Relaxed structures: P-6m2 WN(0001) on P-3m1 Ag2BaS2(0001)

9 cells of WN(0001) on 4 of Ag2BaS2(0001), with [2-1-10] along [11-20]; the film is strained by +2.0% and +2.0% in the plane and −1.3% along its normal. The learned potential PET-MAD placed the film on the substrate, for up to three pairs of terminations. DFT then relaxed up to 6 Å on each side of the interface, with the rest of the substrate held and the rest of the film rigid, and the same atoms of each slab alone.

The interface (32 Ag, 16 Ba, 36 N, 32 S and 36 W atoms), relaxed in r2SCAN+rVV10:
152
Lattice="8.7052 0 0 -4.3526 7.5389 0 0 0 53.76" pbc="T T F"
Ag 2.178 1.256 7.337
Ag 6.531 1.256 7.337
Ag 0.002 5.025 7.337
Ag 4.354 5.025 7.337
S 0.001 2.513 7.81
S 4.354 2.513 7.81
S -2.175 6.282 7.81
S 2.178 6.282 7.81
Ba 0.002 0 9.739
Ba 4.355 0 9.739
Ba -2.174 3.77 9.739
Ba 2.179 3.77 9.739
S 2.179 1.255 11.582
S 6.532 1.255 11.582
S 0.003 5.025 11.582
S 4.355 5.025 11.582
Ag 0 2.513 12.466
Ag 4.353 2.513 12.466
Ag -2.176 6.282 12.466
Ag 2.176 6.282 12.466
Ag 2.176 1.256 14.246
Ag 6.529 1.256 14.246
Ag 0 5.026 14.246
Ag 4.353 5.026 14.246
S 0 2.513 15.114
S 4.353 2.513 15.114
S -2.176 6.282 15.114
S 2.176 6.282 15.114
Ba 0 0 16.957
Ba 4.353 0 16.957
Ba -2.176 3.77 16.957
Ba 2.176 3.77 16.957
S 2.176 1.256 18.8
S 6.529 1.256 18.8
S 0 5.026 18.8
S 4.353 5.026 18.8
Ag 0 2.513 19.669
Ag 4.353 2.513 19.669
Ag -2.176 6.282 19.669
Ag 2.176 6.282 19.669
Ag 2.176 1.256 21.449
Ag 6.529 1.256 21.449
Ag 0 5.026 21.449
Ag 4.353 5.026 21.449
S 0 2.513 22.317
S 4.353 2.513 22.317
S -2.176 6.282 22.317
S 2.176 6.282 22.317
Ba 0 0 24.16
Ba 4.353 0 24.16
Ba -2.176 3.77 24.16
Ba 2.176 3.77 24.16
S 2.176 1.256 26.003
S 6.529 1.256 26.003
S 0 5.026 26.003
S 4.353 5.026 26.003
Ag 0 2.513 26.871
Ag 4.353 2.513 26.871
Ag -2.176 6.282 26.871
Ag 2.176 6.282 26.871
Ag 2.176 1.256 28.651
Ag 6.529 1.256 28.651
Ag 0 5.026 28.651
Ag 4.353 5.026 28.651
S 0.03 2.497 29.514
S 4.324 2.497 29.513
S -2.176 6.317 29.513
S 2.179 6.282 29.599
Ba -2.179 3.772 31.271
Ba 8.7 0 31.425
Ba 2.175 3.775 31.428
Ba 0.005 7.538 31.418
S 6.527 1.258 33.065
S 0 5.031 33.065
S 4.348 5.031 33.063
Ag 2.165 6.297 34.437
Ag -0.731 2.94 34.516
Ag 5.078 2.938 34.509
Ag -2.177 5.451 34.509
S 2.17 1.268 34.924
W 3.577 2.095 36.742
W -2.196 7.175 36.742
W 0.75 2.088 36.752
W 6.518 2.062 36.789
W -0.696 4.644 36.788
W 5.038 4.638 36.784
W 2.173 4.673 36.798
W 0.747 7.115 36.792
W 3.576 7.102 36.799
N 0.728 0.428 38.184
N 3.612 0.436 38.189
N 6.518 0.424 38.182
N -0.7 2.926 38.178
N 2.178 2.938 38.184
N 5.044 2.926 38.176
N -2.181 5.49 38.176
N 0.722 5.465 38.182
N 3.626 5.454 38.196
W 0.727 2.102 39.549
W 6.506 2.134 39.536
W -0.764 4.62 39.537
W 5.095 4.606 39.543
W 3.606 2.118 39.552
W 2.149 4.62 39.553
W -2.2 7.139 39.551
W 0.715 7.135 39.556
W 3.61 7.151 39.554
N 0.7 0.444 40.981
N 3.605 0.44 40.981
N 6.504 0.447 40.98
N -0.757 2.958 41.002
N 2.148 2.953 40.981
N 5.054 2.962 40.992
N -2.208 5.463 40.992
N 0.695 5.464 40.98
N 3.601 5.468 40.984
W 0.696 2.118 42.388
W 3.598 2.118 42.388
W 6.499 2.118 42.388
W -0.755 4.631 42.388
W 2.147 4.631 42.388
W 5.048 4.631 42.388
W -2.206 7.144 42.388
W 0.696 7.144 42.388
W 3.598 7.144 42.388
N 0.696 0.444 43.729
N 3.598 0.444 43.729
N 6.5 0.444 43.729
N -0.755 2.957 43.729
N 2.147 2.957 43.729
N 5.049 2.957 43.729
N -2.205 5.47 43.729
N 0.696 5.47 43.729
N 3.598 5.47 43.729
W 0.696 2.123 45.28
W 3.598 2.123 45.28
W 6.5 2.123 45.28
W -0.754 4.636 45.28
W 2.147 4.636 45.28
W 5.049 4.636 45.28
W -2.205 7.149 45.28
W 0.696 7.149 45.28
W 3.598 7.149 45.28
N 0.697 0.45 46.381
N 3.599 0.45 46.381
N 6.5 0.45 46.381
N -0.754 2.963 46.381
N 2.148 2.963 46.381
N 5.049 2.963 46.381
N -2.205 5.476 46.381
N 0.697 5.476 46.381
N 3.599 5.476 46.381

The strained slab of P-6m2 WN(0001) alone (36 N and 36 W atoms), relaxed in r2SCAN+rVV10:
72
Lattice="8.7052 0 0 -4.3526 7.5389 0 0 0 23.04" pbc="T T F"
W 0.729 2.098 6.731
W 3.631 2.097 6.731
W 6.533 2.098 6.731
W -0.722 4.61 6.731
W 2.18 4.61 6.731
W 5.082 4.611 6.731
W -2.172 7.124 6.731
W 0.729 7.123 6.731
W 3.631 7.124 6.731
N 0.725 0.425 8.119
N 3.626 0.425 8.119
N 6.528 0.425 8.119
N -0.726 2.938 8.119
N 2.175 2.938 8.119
N 5.077 2.938 8.119
N -2.177 5.451 8.119
N 0.725 5.451 8.119
N 3.626 5.451 8.119
W 0.717 2.105 9.486
W 3.619 2.105 9.486
W 6.521 2.105 9.486
W -0.734 4.618 9.486
W 2.168 4.618 9.486
W 5.07 4.618 9.486
W -2.185 7.131 9.486
W 0.717 7.131 9.486
W 3.619 7.131 9.486
N 0.699 0.44 10.927
N 3.601 0.44 10.927
N 6.503 0.44 10.927
N -0.752 2.953 10.927
N 2.15 2.953 10.927
N 5.052 2.953 10.927
N -2.203 5.466 10.927
N 0.699 5.466 10.927
N 3.601 5.466 10.927
W 0.703 2.113 12.332
W 3.604 2.113 12.332
W 6.506 2.113 12.332
W -0.748 4.626 12.332
W 2.154 4.626 12.332
W 5.055 4.626 12.332
W -2.199 7.139 12.332
W 0.703 7.139 12.332
W 3.604 7.139 12.332
N 0.703 0.439 13.673
N 3.605 0.439 13.673
N 6.507 0.439 13.673
N -0.748 2.952 13.673
N 2.154 2.952 13.673
N 5.056 2.952 13.673
N -2.199 5.465 13.673
N 0.703 5.465 13.673
N 3.605 5.465 13.673
W 0.703 2.119 15.224
W 3.605 2.119 15.224
W 6.507 2.119 15.224
W -0.748 4.632 15.224
W 2.154 4.632 15.224
W 5.056 4.632 15.224
W -2.199 7.145 15.224
W 0.703 7.145 15.224
W 3.605 7.145 15.224
N 0.704 0.446 16.325
N 3.605 0.446 16.325
N 6.507 0.446 16.325
N -0.747 2.959 16.325
N 2.154 2.959 16.325
N 5.056 2.959 16.325
N -2.198 5.472 16.325
N 0.704 5.472 16.325
N 3.605 5.472 16.325

The interface (32 Ag, 16 Ba, 36 N, 32 S and 36 W atoms), relaxed in r2SCAN+rVV10:
152
Lattice="8.7052 0 0 -4.3526 7.5389 0 0 0 51.84" pbc="T T F"
Ag 2.178 1.256 6.711
Ag 6.531 1.256 6.711
Ag 0.002 5.025 6.711
Ag 4.354 5.025 6.711
S 0.001 2.513 7.183
S 4.354 2.513 7.183
S -2.175 6.282 7.183
S 2.178 6.282 7.183
Ba 0.002 0 9.112
Ba 4.355 0 9.112
Ba -2.174 3.77 9.112
Ba 2.179 3.77 9.112
S 2.179 1.255 10.955
S 6.532 1.255 10.955
S 0.003 5.025 10.955
S 4.355 5.025 10.955
Ag 0 2.513 11.839
Ag 4.353 2.513 11.839
Ag -2.176 6.282 11.839
Ag 2.176 6.282 11.839
Ag 2.176 1.256 13.619
Ag 6.529 1.256 13.619
Ag 0 5.026 13.619
Ag 4.353 5.026 13.619
S 0 2.513 14.487
S 4.353 2.513 14.487
S -2.176 6.282 14.487
S 2.176 6.282 14.487
Ba 0 0 16.331
Ba 4.353 0 16.331
Ba -2.176 3.77 16.331
Ba 2.176 3.77 16.331
S 2.176 1.256 18.174
S 6.529 1.256 18.174
S 0 5.026 18.174
S 4.353 5.026 18.174
Ag 0 2.513 19.042
Ag 4.353 2.513 19.042
Ag -2.176 6.282 19.042
Ag 2.176 6.282 19.042
Ag 2.176 1.256 20.822
Ag 6.529 1.256 20.822
Ag 0 5.026 20.822
Ag 4.353 5.026 20.822
S 0 2.513 21.69
S 4.353 2.513 21.69
S -2.176 6.282 21.69
S 2.176 6.282 21.69
Ba 0 0 23.534
Ba 4.353 0 23.534
Ba -2.176 3.77 23.534
Ba 2.176 3.77 23.534
S 2.176 1.256 25.377
S 6.529 1.256 25.377
S 0 5.026 25.377
S 4.353 5.026 25.377
Ag 0 2.513 26.245
Ag 4.353 2.513 26.245
Ag -2.176 6.282 26.245
Ag 2.176 6.282 26.245
Ag 2.176 1.256 28.025
Ag 6.529 1.256 28.025
Ag 0 5.026 28.025
Ag 4.353 5.026 28.025
S 0 2.517 28.868
S 4.35 2.514 28.884
S -2.173 6.28 28.868
S 2.172 6.28 28.869
Ba 8.703 0.001 30.744
Ba -2.164 3.779 30.763
Ba 2.157 3.78 30.762
Ba -0.003 7.523 30.763
S 2.17 1.252 32.545
S 6.533 1.254 32.543
S 4.353 5.032 32.544
S -0.006 5.029 32.684
Ag 4.346 2.516 33.252
Ag -0.006 2.479 33.416
Ag -2.229 6.312 33.427
Ag 2.202 6.303 33.412
N -1.441 2.536 35.536
N 1.439 2.534 35.535
N 4.354 2.52 35.502
N -2.882 5.037 35.536
N 2.883 5.038 35.535
N -1.444 7.528 35.537
N 1.442 7.529 35.536
N -0.004 0.01 35.564
N 0.003 5.032 35.572
W 2.885 1.68 36.638
W 5.808 1.679 36.637
W 4.346 4.21 36.637
W -0.007 1.673 36.708
W -1.456 4.2 36.664
W 1.447 4.197 36.669
W -2.92 6.719 36.712
W -0.007 6.71 36.664
W 2.906 6.718 36.707
N 4.345 2.524 38.142
N 2.89 0.011 38.169
N 5.794 0.012 38.167
N 8.691 0.015 38.185
N 1.441 2.522 38.168
N 7.245 2.526 38.167
N -2.911 5.041 38.169
N -0.007 5.037 38.189
N 2.895 5.04 38.168
W -0.014 1.694 39.542
W 2.895 1.691 39.526
W 5.788 1.692 39.526
W -1.462 4.202 39.538
W 1.442 4.2 39.537
W 4.342 4.197 39.525
W -2.915 6.716 39.543
W -0.011 6.715 39.538
W 2.885 6.714 39.542
N 2.884 0.018 40.932
N 5.786 0.018 40.932
N 8.688 0.018 40.932
N 1.433 2.531 40.932
N 4.335 2.531 40.932
N 7.237 2.531 40.932
N -0.017 5.044 40.932
N 2.884 5.044 40.932
N 5.786 5.044 40.932
W -0.018 1.7 42.383
W 2.884 1.7 42.383
W 5.786 1.7 42.383
W -1.468 4.213 42.383
W 1.433 4.213 42.383
W 4.335 4.213 42.383
W -2.919 6.726 42.383
W -0.018 6.726 42.383
W 2.884 6.726 42.383
N 2.883 0.025 43.724
N 5.785 0.025 43.724
N 8.687 0.025 43.724
N 1.432 2.538 43.724
N 4.334 2.538 43.724
N 7.236 2.538 43.724
N -0.019 5.051 43.724
N 2.883 5.051 43.724
N 5.785 5.051 43.724
W -0.021 1.7 45.148
W 2.88 1.7 45.148
W 5.782 1.7 45.148
W -1.472 4.213 45.148
W 1.429 4.213 45.148
W 4.331 4.213 45.148
W -2.923 6.726 45.148
W -0.021 6.726 45.148
W 2.88 6.726 45.148

The strained slab of P-6m2 WN(0001) alone (36 N and 36 W atoms), relaxed in r2SCAN+rVV10:
72
Lattice="8.7052 0 0 -4.3526 7.5389 0 0 0 23.04" pbc="T T F"
N 0 0.008 6.727
N 2.902 0.008 6.727
N 5.804 0.008 6.727
N -1.451 2.521 6.727
N 1.451 2.521 6.727
N 4.353 2.521 6.727
N -2.902 5.034 6.727
N 0 5.034 6.727
N 2.902 5.034 6.726
W -0.005 1.686 7.82
W 2.897 1.686 7.819
W 5.799 1.686 7.82
W -1.455 4.199 7.819
W 1.446 4.199 7.819
W 4.348 4.199 7.817
W -2.907 6.712 7.819
W -0.005 6.712 7.821
W 2.897 6.712 7.819
N 2.894 0.009 9.355
N 5.796 0.009 9.355
N 8.698 0.009 9.355
N 1.444 2.522 9.355
N 4.346 2.522 9.356
N 7.247 2.522 9.355
N -0.007 5.035 9.355
N 2.895 5.035 9.356
N 5.796 5.035 9.355
W -0.008 1.684 10.705
W 2.894 1.684 10.705
W 5.796 1.684 10.706
W -1.458 4.197 10.706
W 1.443 4.197 10.705
W 4.345 4.197 10.705
W -2.909 6.71 10.706
W -0.008 6.71 10.706
W 2.894 6.71 10.705
N 2.888 0.013 12.106
N 5.789 0.013 12.106
N 8.691 0.013 12.106
N 1.437 2.525 12.106
N 4.338 2.525 12.106
N 7.24 2.525 12.106
N -0.014 5.038 12.106
N 2.888 5.038 12.106
N 5.789 5.038 12.106
W -0.014 1.695 13.557
W 2.887 1.695 13.557
W 5.789 1.695 13.557
W -1.465 4.208 13.557
W 1.437 4.208 13.557
W 4.338 4.208 13.557
W -2.916 6.721 13.557
W -0.014 6.721 13.557
W 2.887 6.721 13.557
N 2.886 0.019 14.898
N 5.788 0.019 14.898
N 8.69 0.019 14.898
N 1.435 2.533 14.898
N 4.337 2.533 14.898
N 7.239 2.533 14.898
N -0.015 5.045 14.898
N 2.886 5.045 14.898
N 5.788 5.045 14.898
W -0.018 1.694 16.322
W 2.884 1.694 16.322
W 5.785 1.694 16.322
W -1.469 4.207 16.322
W 1.433 4.207 16.322
W 4.334 4.207 16.322
W -2.92 6.72 16.322
W -0.018 6.72 16.322
W 2.884 6.72 16.322
